Relaxed structures from a DFT study of Sn on W's site beside a vacancy of S in free-standing monolayer 2H-WS2

They can include metastable forms and reference structures, such as a clean host or a free molecule. Learned potentials proposed many of the starting structures, and made any amorphous part.

A slab (S71SnW35, charge -2), relaxed in HSE06:
107
Lattice="18.9535 0 0 -9.4768 16.4142 0 0 0 19" pbc="T T F"
S -0.001 2.057 7.735
S -1.609 4.613 8.002
S 1.609 4.613 8.003
S 3.177 1.827 8.053
S 6.317 1.829 8.12
S 9.476 1.829 8.134
S 12.635 1.829 8.12
S 15.775 1.827 8.051
S 4.748 4.57 8.103
S 7.899 4.56 8.135
S 11.054 4.56 8.135
S 14.204 4.57 8.103
S -3.166 7.312 8.101
S 0 7.342 8.067
S 3.165 7.313 8.101
S 6.32 7.298 8.132
S 9.476 7.293 8.144
S 12.633 7.297 8.132
S -4.731 10.026 8.128
S -1.58 10.05 8.111
S 1.579 10.05 8.111
S 4.73 10.027 8.129
S 7.892 10.024 8.146
S 11.061 10.023 8.146
S -6.291 12.738 8.118
S 6.291 12.739 8.119
S -3.153 12.769 8.128
S 0 12.777 8.123
S 3.153 12.769 8.129
S -7.895 15.443 8.129
S 7.899 15.443 8.131
S -4.733 15.493 8.108
S -1.579 15.507 8.126
S 1.578 15.507 8.126
S 4.732 15.493 8.108
S 9.477 12.748 8.159
W -1.531 2.795 9.494
W 1.529 2.794 9.495
W 3.181 0.035 9.636
W 15.772 0.035 9.636
W -3.145 5.478 9.641
W 0 5.485 9.578
W 3.144 5.478 9.641
W 6.308 -0.001 9.675
W 9.476 0.004 9.687
W 12.644 -0.002 9.675
Sn 0 0.349 9.701
W 4.714 2.749 9.651
W 7.89 2.736 9.688
W 11.062 2.735 9.688
W 14.239 2.749 9.65
W 6.309 5.471 9.683
W 9.476 5.468 9.697
W 12.643 5.471 9.682
W -4.727 8.203 9.682
W -1.576 8.214 9.652
W 1.575 8.215 9.652
W 4.727 8.203 9.682
W 7.892 8.2 9.699
W 11.061 8.2 9.699
W -6.293 10.934 9.695
W -3.151 10.941 9.682
W 0 10.949 9.674
W 3.151 10.942 9.683
W 6.293 10.935 9.695
W 9.477 10.93 9.703
W -7.854 13.607 9.694
W 7.855 13.608 9.694
W -4.735 13.675 9.684
W -1.576 13.683 9.684
W 1.576 13.683 9.684
W 4.735 13.675 9.684
S -1.519 4.516 11.143
S 1.519 4.517 11.143
S 6.281 1.829 11.227
S 9.476 1.826 11.245
S 12.671 1.829 11.227
S 3.042 1.863 11.153
S 15.91 1.863 11.152
S 4.705 4.559 11.218
S 7.885 4.556 11.246
S 11.067 4.556 11.246
S 14.248 4.558 11.218
S -3.133 7.279 11.219
S 0 7.271 11.187
S 3.133 7.28 11.219
S 6.302 7.288 11.246
S 12.651 7.288 11.246
S -4.717 10.018 11.247
S -1.571 10.022 11.229
S 1.57 10.023 11.23
S 4.717 10.018 11.247
S -3.152 12.769 11.24
S 0 12.768 11.24
S 3.151 12.77 11.241
S 9.477 12.757 11.239
S -7.869 15.465 11.236
S -4.761 15.524 11.225
S -1.588 15.51 11.239
S 1.588 15.51 11.239
S 4.76 15.524 11.225
S 7.87 15.464 11.237
S 9.476 7.29 11.255
S 7.885 10.023 11.254
S 11.069 10.022 11.254
S -6.282 12.744 11.265
S 6.282 12.745 11.265

A slab (S71SnW35, charge +2), relaxed in HSE06:
107
Lattice="18.9535 0 0 -9.4768 16.4142 0 0 0 19" pbc="T T F"
S -0.001 2.075 7.691
S 3.163 1.789 7.949
S 15.79 1.788 7.948
S -1.632 4.661 7.864
S 1.632 4.659 7.865
S 0 7.359 7.948
S 6.321 1.826 8.006
S 9.477 1.83 8.017
S 12.632 1.826 8.005
S 4.759 4.558 7.988
S 7.902 4.564 8.02
S 11.051 4.564 8.02
S 14.194 4.558 7.988
S -3.18 7.323 7.989
S 3.18 7.323 7.989
S 6.331 7.303 8.023
S 9.477 7.3 8.038
S 12.622 7.303 8.023
S -4.746 10.035 8.034
S 4.746 10.035 8.034
S -1.587 10.055 8.005
S 1.587 10.055 8.005
S -3.158 12.766 8.035
S 0 12.775 8.018
S 3.157 12.766 8.035
S -4.707 15.474 8.026
S -1.574 15.504 8.021
S 1.574 15.504 8.021
S 4.706 15.474 8.026
S 7.905 10.037 8.063
S 11.049 10.037 8.063
S -6.317 12.756 8.08
S 6.317 12.756 8.08
S 9.477 12.79 8.125
S -7.931 15.516 8.208
S 7.931 15.517 8.208
W 1.518 2.849 9.331
W -1.518 2.85 9.329
W 4.714 2.736 9.54
W 14.239 2.736 9.539
W -3.157 5.476 9.526
W 0 5.489 9.451
W 3.157 5.476 9.527
W -1.581 8.216 9.54
W 1.581 8.216 9.541
W 6.326 0.01 9.579
W 9.477 0.009 9.579
W 12.627 0.01 9.579
W 7.892 2.737 9.576
W 11.061 2.737 9.576
W 6.313 5.472 9.572
W 9.477 5.469 9.587
W 12.64 5.472 9.571
W 4.739 8.201 9.579
W 7.897 8.2 9.604
W 11.056 8.2 9.604
W 14.214 8.201 9.579
W -6.306 10.923 9.62
W -3.154 10.94 9.588
W 0 10.946 9.571
W 3.154 10.94 9.588
W 6.306 10.923 9.62
W 9.477 10.937 9.642
W -4.717 13.673 9.616
W -1.572 13.68 9.585
W 1.572 13.68 9.585
W 4.717 13.673 9.615
W -6.248 16.39 9.589
W 6.246 16.389 9.588
W -7.858 13.639 9.684
W 7.858 13.639 9.684
Sn 0.001 0.28 10.094
S 3.003 1.877 11.029
S 15.951 1.877 11.028
S -1.519 4.531 11.015
S 1.518 4.531 11.015
S 6.288 1.842 11.126
S 9.477 1.832 11.138
S 12.665 1.842 11.125
S 4.712 4.549 11.104
S 14.242 4.549 11.104
S 7.887 4.557 11.138
S 11.066 4.557 11.138
S -3.138 7.277 11.109
S 0 7.267 11.07
S 3.138 7.277 11.109
S 6.306 7.279 11.148
S 12.648 7.279 11.147
S -1.569 10.014 11.128
S 1.569 10.014 11.128
S 0 12.761 11.143
S -1.571 15.512 11.14
S 1.571 15.512 11.14
S 9.477 7.279 11.16
S -4.714 10.004 11.158
S 4.714 10.004 11.158
S 7.885 10.005 11.182
S 11.068 10.005 11.182
S -6.256 12.717 11.201
S 6.256 12.717 11.2
S 9.476 12.738 11.224
S -3.13 12.756 11.158
S 3.13 12.756 11.158
S -4.683 15.514 11.165
S 4.683 15.514 11.165
S -7.714 15.42 11.309
S 7.714 15.421 11.308

A slab (S71SnW35, charge +2), relaxed in HSE06:
107
Lattice="18.9535 0 0 -9.4768 16.4142 0 0 0 19" pbc="T T F"
S 3.151 1.818 7.688
S 1.6 4.665 7.712
S -4.627 15.457 7.727
S 6.337 1.839 7.769
S 9.495 1.834 7.826
S 0.007 1.871 7.792
S -1.619 4.543 7.806
S 4.749 4.582 7.775
S 7.906 4.574 7.815
S 11.058 4.566 7.847
S -3.171 7.284 7.841
S -0.013 7.313 7.814
S 3.168 7.326 7.812
S 6.323 7.313 7.825
S 9.475 7.304 7.843
S 12.629 7.293 7.845
S -4.733 10.007 7.834
S -1.573 10.025 7.824
S 1.587 10.043 7.832
S 11.04 10.032 7.845
S -6.263 12.698 7.78
S -3.12 12.738 7.803
S 0.024 12.765 7.831
S -7.764 15.407 7.76
S -1.533 15.498 7.8
S 12.644 1.83 7.875
S 15.783 1.805 7.926
S 14.203 4.551 7.869
S 4.742 10.046 7.855
S 7.891 10.044 7.855
S 3.171 12.781 7.874
S 6.297 12.782 7.912
S 9.44 12.809 7.878
S 1.606 15.509 7.852
S 4.774 15.523 7.936
S 8.033 15.543 8.187
W 1.537 2.864 9.169
W -6.228 16.351 9.224
W 6.342 0.008 9.33
W 4.715 2.732 9.295
W -0.015 5.457 9.347
W 3.161 5.476 9.346
W -7.805 13.635 9.317
W -4.706 13.669 9.339
W 9.482 0.009 9.386
W 12.621 0.011 9.445
W 7.89 2.741 9.363
W 11.048 2.746 9.412
W -1.589 2.794 9.413
W -3.157 5.471 9.413
W 6.312 5.475 9.366
W 9.469 5.476 9.395
W 12.625 5.483 9.416
W -1.584 8.207 9.387
W 1.58 8.209 9.378
W 4.739 8.204 9.392
W 7.892 8.211 9.404
W 11.056 8.211 9.405
W 14.212 8.198 9.403
W -6.31 10.931 9.39
W -3.148 10.933 9.383
W 0.001 10.939 9.391
W 3.151 10.942 9.415
W 6.317 10.931 9.435
W 9.471 10.953 9.414
W -1.565 13.678 9.371
W 1.576 13.683 9.414
W 14.193 2.754 9.456
W 7.813 13.647 9.524
W 4.718 13.679 9.475
W 15.749 0.039 9.558
Sn 18.67 0.486 10.258
S 3.027 1.8 10.752
S 6.276 1.831 10.887
S 9.447 1.832 10.947
S 1.555 4.522 10.872
S 4.721 4.526 10.893
S 7.876 4.554 10.934
S 0.003 7.275 10.926
S 3.151 7.276 10.931
S 6.309 7.278 10.95
S -1.577 10.026 10.95
S -6.269 12.771 10.927
S -3.149 12.771 10.926
S -7.781 15.5 10.886
S -4.712 15.514 10.874
S -1.588 15.511 10.922
S 12.599 1.842 11.001
S 15.788 1.913 11.047
S -1.543 4.576 10.972
S 11.036 4.571 10.968
S 14.202 4.593 10.988
S -3.152 7.3 10.962
S 9.47 7.293 10.96
S 12.63 7.305 10.973
S -4.727 10.028 10.952
S 1.567 10.015 10.956
S 4.721 10.004 10.972
S 7.906 10.019 10.982
S 11.06 10.035 10.963
S 6.248 12.697 11.046
S -0.014 12.764 10.953
S 3.118 12.751 10.996
S 9.536 12.8 10.952
S 1.546 15.508 10.976
S 4.659 15.511 11.049
S 7.64 15.324 11.312

A slab (S71SnW35, charge +1, net moment 1 μB), relaxed in HSE06:
107
Lattice="18.9535 0 0 -9.4768 16.4142 0 0 0 19" pbc="T T F"
S 0 2.058 7.74
S -1.619 4.639 7.943
S 1.619 4.638 7.943
S 3.179 1.809 8.003
S 15.775 1.809 8.003
S 4.755 4.569 8.047
S 14.199 4.569 8.047
S 0 7.349 8.016
S 6.324 1.832 8.061
S 9.477 1.833 8.074
S 12.63 1.832 8.061
S 7.902 4.567 8.078
S 11.052 4.567 8.078
S -3.174 7.318 8.052
S 3.175 7.317 8.052
S 6.327 7.303 8.081
S 9.477 7.301 8.094
S 12.627 7.303 8.081
S -4.74 10.031 8.086
S -1.583 10.05 8.063
S 1.584 10.05 8.063
S 4.741 10.031 8.086
S 7.903 10.033 8.107
S 11.051 10.033 8.107
S -6.297 12.744 8.098
S 6.298 12.744 8.099
S -3.151 12.765 8.082
S 0 12.774 8.072
S 3.152 12.766 8.083
S 9.477 12.781 8.146
S -7.879 15.469 8.139
S -4.704 15.483 8.063
S -1.571 15.506 8.072
S 1.572 15.506 8.072
S 4.705 15.483 8.063
S 7.881 15.471 8.14
W -1.527 2.82 9.422
W 1.527 2.82 9.422
W 0 5.486 9.526
W 3.221 -0.001 9.611
W 6.326 0.007 9.626
W 9.477 0.01 9.632
W 12.628 0.007 9.626
W 15.733 0 9.611
W 4.722 2.746 9.596
W 7.894 2.74 9.632
W 11.06 2.74 9.632
W 14.232 2.746 9.596
W -3.154 5.476 9.59
W 3.154 5.476 9.59
W 6.314 5.474 9.63
W 9.477 5.472 9.644
W 12.64 5.474 9.63
W -4.736 8.203 9.635
W -1.579 8.214 9.604
W 1.579 8.214 9.604
W 4.736 8.203 9.635
W -3.152 10.941 9.639
W 0 10.947 9.627
W 3.153 10.942 9.639
W -4.721 13.675 9.649
W -1.572 13.683 9.635
W 1.573 13.683 9.636
W 4.722 13.676 9.649
W 7.895 8.204 9.656
W 11.059 8.204 9.656
W -6.306 10.929 9.661
W 6.307 10.93 9.662
W 9.477 10.939 9.677
W -7.838 13.634 9.686
W 7.839 13.634 9.687
Sn 0 0.291 9.831
S 3.038 1.865 11.09
S 15.916 1.866 11.09
S -1.521 4.522 11.088
S 1.522 4.521 11.088
S 0 7.27 11.137
S 6.291 1.838 11.177
S 9.477 1.832 11.192
S 12.663 1.838 11.177
S 4.713 4.554 11.166
S 7.889 4.559 11.195
S 11.065 4.559 11.195
S 14.241 4.555 11.166
S -3.138 7.278 11.17
S 3.139 7.278 11.17
S 6.306 7.285 11.202
S 9.477 7.287 11.212
S 12.648 7.285 11.202
S -4.718 10.013 11.206
S -1.57 10.019 11.184
S 1.571 10.019 11.184
S 4.718 10.014 11.206
S 7.889 10.018 11.225
S 11.065 10.018 11.225
S -6.264 12.734 11.234
S 6.264 12.735 11.234
S -3.138 12.764 11.201
S 0 12.766 11.194
S 3.138 12.764 11.201
S 9.477 12.769 11.23
S -4.707 15.518 11.196
S -1.575 15.513 11.19
S 1.576 15.513 11.19
S 4.708 15.519 11.196
S -7.779 15.456 11.259
S 7.779 15.457 11.26

A slab (S71SnW35, charge +2), relaxed in rev-vdW-DF2:
107
Lattice="19.0394 0 0 -9.5197 16.4886 0 0 0 19" pbc="T T F"
S -0.002 2.066 7.678
S -1.64 4.677 7.829
S 1.639 4.672 7.832
S 3.179 1.798 7.913
S 15.86 1.798 7.908
S 4.779 4.578 7.949
S 14.259 4.58 7.946
S -3.193 7.357 7.946
S 0 7.384 7.909
S 3.193 7.354 7.948
S 6.349 1.836 7.966
S 9.519 1.839 7.973
S 12.689 1.836 7.963
S 7.937 4.585 7.977
S 11.101 4.586 7.975
S 6.36 7.337 7.979
S 9.519 7.334 7.994
S 12.679 7.338 7.978
S -4.768 10.082 7.992
S -1.594 10.1 7.963
S 1.594 10.1 7.963
S 4.767 10.081 7.992
S 7.941 10.085 8.02
S 11.099 10.086 8.02
S -6.347 12.819 8.043
S -3.174 12.828 7.994
S -0.001 12.834 7.975
S 3.173 12.827 7.993
S 6.348 12.819 8.042
S -4.738 15.549 7.993
S 4.735 15.548 7.989
S -1.584 15.576 7.979
S 1.582 15.576 7.978
S 9.52 12.85 8.088
S -7.987 15.593 8.193
S 7.986 15.593 8.192
W -1.534 2.855 9.316
W 1.533 2.852 9.323
W 0 5.507 9.434
W 4.737 2.748 9.52
W 14.303 2.749 9.516
W 11.11 2.751 9.55
W -3.174 5.504 9.504
W 3.173 5.503 9.507
W 6.342 5.5 9.547
W 12.697 5.5 9.545
W -1.588 8.252 9.516
W 1.587 8.252 9.517
W 0 10.996 9.545
W 6.354 0.013 9.557
W 9.519 0.011 9.554
W 12.684 0.013 9.554
W 7.929 2.751 9.551
W 9.52 5.495 9.56
W 4.761 8.238 9.553
W 7.932 8.239 9.577
W 11.107 8.239 9.577
W 14.278 8.239 9.552
W -6.336 10.972 9.596
W -3.169 10.992 9.563
W 3.169 10.991 9.562
W 6.336 10.972 9.595
W 9.52 10.987 9.619
W -4.74 13.737 9.596
W -1.58 13.744 9.561
W 1.579 13.744 9.56
W 4.739 13.737 9.593
W -6.287 16.475 9.573
W 6.283 16.474 9.569
W -7.895 13.702 9.668
W 7.896 13.702 9.667
Sn 0 0.36 10.172
S 3.029 1.889 11.037
S 16.012 1.888 11.032
S -1.533 4.555 11.013
S 1.531 4.555 11.016
S 9.52 1.842 11.131
S 6.321 1.852 11.121
S 12.719 1.852 11.118
S 4.737 4.574 11.1
S 7.925 4.58 11.129
S 11.115 4.58 11.128
S 14.302 4.573 11.097
S -3.154 7.313 11.102
S 0 7.299 11.065
S 3.153 7.313 11.104
S 6.335 7.314 11.14
S 12.704 7.314 11.139
S -4.734 10.049 11.15
S 4.734 10.05 11.15
S -1.576 10.06 11.12
S 1.576 10.06 11.12
S 0 12.82 11.134
S -1.578 15.584 11.133
S 1.578 15.584 11.132
S 9.52 7.313 11.15
S 7.92 10.05 11.175
S 11.119 10.049 11.176
S -6.282 12.772 11.197
S -3.143 12.815 11.153
S 3.142 12.816 11.151
S 6.282 12.773 11.195
S 9.519 12.792 11.223
S -4.708 15.588 11.16
S 4.706 15.588 11.158
S -7.742 15.476 11.322
S 7.74 15.478 11.32

A slab (S161SnW80, charge +2), relaxed in r2SCAN+rVV10:
242
Lattice="28.5298 0 0 -14.2649 24.7075 0 0 0 19" pbc="T T F"
S 0.007 2.072 7.714
S -1.631 4.661 7.905
S 1.633 4.682 7.895
S 3.178 1.803 7.967
S 6.348 1.833 8.038
S 22.184 1.832 8.046
S 25.353 1.806 7.983
S 4.777 4.579 8.015
S 23.754 4.575 8.023
S -3.191 7.349 8.017
S 6.354 7.332 8.046
S 22.177 7.33 8.049
S -0.002 7.384 7.978
S 3.192 7.355 8.014
S -1.594 10.096 8.029
S 1.592 10.097 8.029
S 9.516 1.834 8.064
S 12.682 1.835 8.074
S 15.85 1.836 8.076
S 19.016 1.833 8.068
S 7.934 4.58 8.055
S 11.1 4.58 8.071
S 14.266 4.579 8.076
S 17.431 4.579 8.073
S 20.597 4.579 8.06
S 9.517 7.324 8.068
S 12.682 7.323 8.079
S 15.849 7.323 8.079
S 19.014 7.323 8.071
S -4.766 10.079 8.053
S 4.766 10.081 8.051
S 7.932 10.071 8.07
S 11.1 10.067 8.081
S 14.265 10.065 8.085
S 17.431 10.067 8.081
S 20.598 10.07 8.071
S -6.346 12.816 8.073
S -3.175 12.825 8.06
S 0 12.829 8.053
S 3.174 12.825 8.06
S 6.346 12.817 8.073
S 9.514 12.81 8.084
S 12.681 12.809 8.091
S 15.849 12.809 8.091
S 19.016 12.81 8.084
S -7.926 15.553 8.086
S -4.757 15.56 8.076
S -1.587 15.566 8.069
S 1.586 15.566 8.069
S 4.757 15.56 8.077
S 7.924 15.553 8.086
S 11.097 15.552 8.096
S 14.265 15.551 8.1
S 17.432 15.552 8.095
S -9.505 18.288 8.094
S -6.338 18.298 8.084
S -3.169 18.305 8.078
S 0 18.307 8.075
S 3.169 18.305 8.078
S 6.337 18.299 8.085
S 9.503 18.287 8.096
S 12.681 18.294 8.108
S 15.846 18.296 8.109
S -11.077 21.02 8.105
S -7.911 21.033 8.084
S -4.748 21.045 8.076
S 4.749 21.045 8.079
S 7.911 21.035 8.088
S 11.074 21.019 8.109
S -1.583 21.051 8.076
S 1.584 21.051 8.077
S 14.265 21.056 8.143
S -9.467 23.76 8.05
S -6.324 23.789 8.066
S -3.162 23.796 8.072
S 0.001 23.796 8.075
S 3.164 23.796 8.074
S 6.327 23.79 8.072
S 9.475 23.765 8.063
S -12.68 23.776 8.163
S 12.681 23.769 8.167
W -1.532 2.846 9.393
W 1.532 2.862 9.364
W -0.001 5.508 9.489
W 6.347 0.01 9.616
W 9.516 0.007 9.63
W 12.682 0.006 9.638
W 15.848 0.006 9.639
W 19.014 0.006 9.635
W 22.183 0.009 9.624
W 4.727 2.746 9.569
W 7.918 2.747 9.617
W 14.265 2.75 9.639
W 20.612 2.747 9.623
W 23.8 2.747 9.581
W 11.092 2.751 9.634
W 17.438 2.751 9.636
W -3.165 5.498 9.562
W 3.168 5.501 9.556
W 6.335 5.498 9.602
W 9.51 5.492 9.628
W 12.68 5.492 9.64
W 15.85 5.492 9.641
W 19.02 5.492 9.631
W 22.195 5.498 9.607
W -4.759 8.239 9.605
W 4.76 8.242 9.603
W 7.925 8.236 9.626
W 11.095 8.235 9.64
W 14.265 8.234 9.645
W 17.436 8.235 9.642
W 20.605 8.236 9.628
W -1.588 8.251 9.57
W 1.588 8.252 9.569
W -6.341 10.982 9.63
W -3.172 10.986 9.612
W -0.001 10.987 9.6
W 3.172 10.987 9.611
W 6.341 10.982 9.629
W 9.511 10.977 9.643
W 19.019 10.977 9.643
W -7.925 13.722 9.646
W -4.756 13.726 9.634
W -1.585 13.73 9.625
W 1.584 13.73 9.625
W 4.755 13.726 9.634
W 7.925 13.722 9.645
W -6.337 16.468 9.646
W -3.17 16.473 9.638
W -0.001 16.474 9.635
W 3.169 16.473 9.639
W 6.337 16.468 9.647
W -4.751 19.217 9.644
W -1.584 19.22 9.64
W 1.583 19.22 9.641
W 4.75 19.217 9.645
W -6.328 21.963 9.639
W -3.167 21.967 9.639
W 0 21.967 9.64
W 3.167 21.967 9.641
W 6.328 21.963 9.643
W -11.026 24.69 9.598
W 11.035 24.7 9.613
W 12.681 10.977 9.65
W 15.849 10.977 9.65
W 11.094 13.72 9.654
W 14.265 13.718 9.658
W 17.436 13.72 9.654
W 9.504 16.459 9.657
W 12.679 16.462 9.665
W 15.851 16.462 9.665
W 19.024 16.46 9.656
W -11.082 19.195 9.666
W -7.917 19.209 9.653
W 7.915 19.209 9.655
W 11.081 19.191 9.668
W 14.263 19.212 9.681
W -12.634 21.917 9.692
W 12.63 21.918 9.696
W -9.489 21.958 9.65
W 9.487 21.955 9.656
Sn -0.018 0.31 9.919
S 3.012 1.878 11.057
S 25.505 1.884 11.081
S -1.525 4.552 11.062
S 1.529 4.551 11.052
S 4.727 4.57 11.136
S 23.803 4.573 11.144
S -3.153 7.312 11.141
S 0 7.302 11.104
S 3.154 7.313 11.138
S 9.499 1.839 11.191
S 12.676 1.836 11.2
S 15.853 1.837 11.201
S 19.03 1.838 11.195
S 22.223 1.849 11.174
S 6.303 1.85 11.164
S 7.908 4.579 11.177
S 11.089 4.578 11.198
S 14.265 4.577 11.204
S 17.44 4.578 11.201
S 20.621 4.58 11.183
S 6.328 7.318 11.176
S 9.503 7.318 11.196
S 12.677 7.319 11.206
S 15.853 7.319 11.206
S 19.027 7.318 11.198
S 22.202 7.318 11.18
S -4.747 10.06 11.179
S -1.581 10.057 11.158
S 1.581 10.057 11.158
S 4.747 10.06 11.179
S 7.918 10.06 11.197
S 11.092 10.06 11.209
S 14.265 10.059 11.213
S 17.438 10.06 11.209
S 20.612 10.06 11.198
S -6.334 12.804 11.201
S -3.165 12.806 11.187
S 0 12.803 11.18
S 3.164 12.805 11.187
S 6.334 12.805 11.2
S 9.505 12.801 11.211
S 12.678 12.801 11.218
S 15.852 12.802 11.218
S 19.025 12.802 11.212
S -7.916 15.547 11.214
S 7.915 15.545 11.214
S 11.089 15.544 11.223
S 14.265 15.543 11.227
S 17.44 15.544 11.223
S -4.749 15.551 11.203
S -1.584 15.553 11.196
S 1.582 15.553 11.196
S 4.748 15.551 11.204
S -9.492 18.284 11.224
S -6.329 18.297 11.212
S -3.165 18.302 11.204
S -0.001 18.302 11.202
S 3.164 18.301 11.205
S 6.328 18.296 11.213
S 9.49 18.282 11.225
S 12.671 18.285 11.235
S 15.857 18.286 11.233
S -11.042 21.012 11.235
S -7.9 21.046 11.211
S 7.898 21.044 11.215
S 11.039 21.006 11.238
S 14.267 21.039 11.245
S -4.747 21.051 11.205
S -1.584 21.052 11.203
S 1.583 21.052 11.204
S 4.746 21.05 11.207
S -9.472 23.811 11.195
S -6.336 23.807 11.189
S -3.169 23.801 11.2
S 0 23.798 11.203
S 3.168 23.8 11.202
S 6.335 23.805 11.195
S 9.475 23.81 11.201
S -12.549 23.743 11.273
S 12.545 23.725 11.287

A slab (S71SnW35, charge +1, net moment 1 μB), relaxed in rev-vdW-DF2:
107
Lattice="19.0394 0 0 -9.5197 16.4886 0 0 0 19" pbc="T T F"
S 0 2.072 7.713
S -1.632 4.663 7.902
S 1.631 4.664 7.9
S 3.19 1.813 7.963
S 6.352 1.838 8.022
S 9.521 1.84 8.036
S 12.689 1.838 8.025
S 15.849 1.813 7.966
S 4.778 4.585 8.008
S 7.938 4.585 8.038
S 11.103 4.585 8.04
S 14.262 4.584 8.011
S -3.189 7.35 8.012
S 6.357 7.335 8.039
S 12.683 7.335 8.041
S 0 7.381 7.975
S 3.189 7.351 8.01
S -4.762 10.075 8.048
S -1.591 10.095 8.023
S 1.591 10.096 8.023
S 4.762 10.075 8.048
S -3.167 12.824 8.045
S 0 12.833 8.033
S 3.167 12.824 8.045
S -4.735 15.554 8.034
S -1.581 15.577 8.034
S 1.582 15.577 8.036
S 4.735 15.554 8.036
S 9.52 7.332 8.055
S 7.941 10.08 8.069
S 11.099 10.079 8.07
S -6.327 12.801 8.071
S 6.327 12.801 8.071
S 9.52 12.846 8.119
S -7.931 15.537 8.134
S 7.929 15.536 8.135
W -1.538 2.835 9.396
W 1.539 2.836 9.394
W 0 5.507 9.501
W 3.222 0.003 9.598
W 6.353 0.009 9.607
W 9.52 0.009 9.612
W 12.687 0.009 9.609
W 15.817 0.003 9.6
W 4.742 2.754 9.576
W 7.929 2.751 9.611
W 11.111 2.751 9.613
W 14.298 2.754 9.579
W -3.169 5.502 9.571
W 3.169 5.502 9.568
W 6.343 5.498 9.607
W 9.52 5.495 9.622
W 12.697 5.498 9.609
W 4.758 8.237 9.612
W 7.931 8.24 9.634
W 11.108 8.24 9.634
W 14.281 8.237 9.614
W -1.587 8.25 9.581
W 1.587 8.25 9.58
W -6.336 10.973 9.642
W -3.167 10.991 9.618
W 0 10.996 9.604
W 3.167 10.991 9.618
W 6.336 10.972 9.643
W -4.74 13.735 9.633
W -1.581 13.745 9.615
W 1.58 13.745 9.616
W 4.74 13.735 9.635
W 9.52 10.989 9.661
W -7.874 13.699 9.68
W 7.873 13.699 9.68
Sn 0 0.34 9.915
S 3.042 1.881 11.091
S 15.998 1.881 11.094
S -1.53 4.545 11.081
S 1.531 4.545 11.08
S 0.001 7.301 11.13
S 6.319 1.846 11.175
S 9.519 1.839 11.189
S 12.72 1.846 11.178
S 4.736 4.574 11.16
S 7.924 4.578 11.19
S 11.115 4.579 11.191
S 14.304 4.574 11.163
S -3.153 7.312 11.166
S 3.153 7.311 11.165
S 6.335 7.316 11.197
S 9.52 7.317 11.207
S 12.704 7.317 11.199
S -4.737 10.055 11.203
S -1.577 10.063 11.179
S 1.577 10.062 11.178
S 4.737 10.054 11.202
S 7.924 10.059 11.224
S 11.115 10.059 11.224
S -6.286 12.781 11.233
S -3.149 12.82 11.2
S 0 12.823 11.19
S 3.148 12.819 11.201
S 6.286 12.78 11.234
S 9.52 12.821 11.239
S -4.73 15.591 11.194
S -1.584 15.583 11.187
S 1.583 15.583 11.188
S 4.73 15.59 11.196
S -7.792 15.498 11.286
S 7.793 15.496 11.287
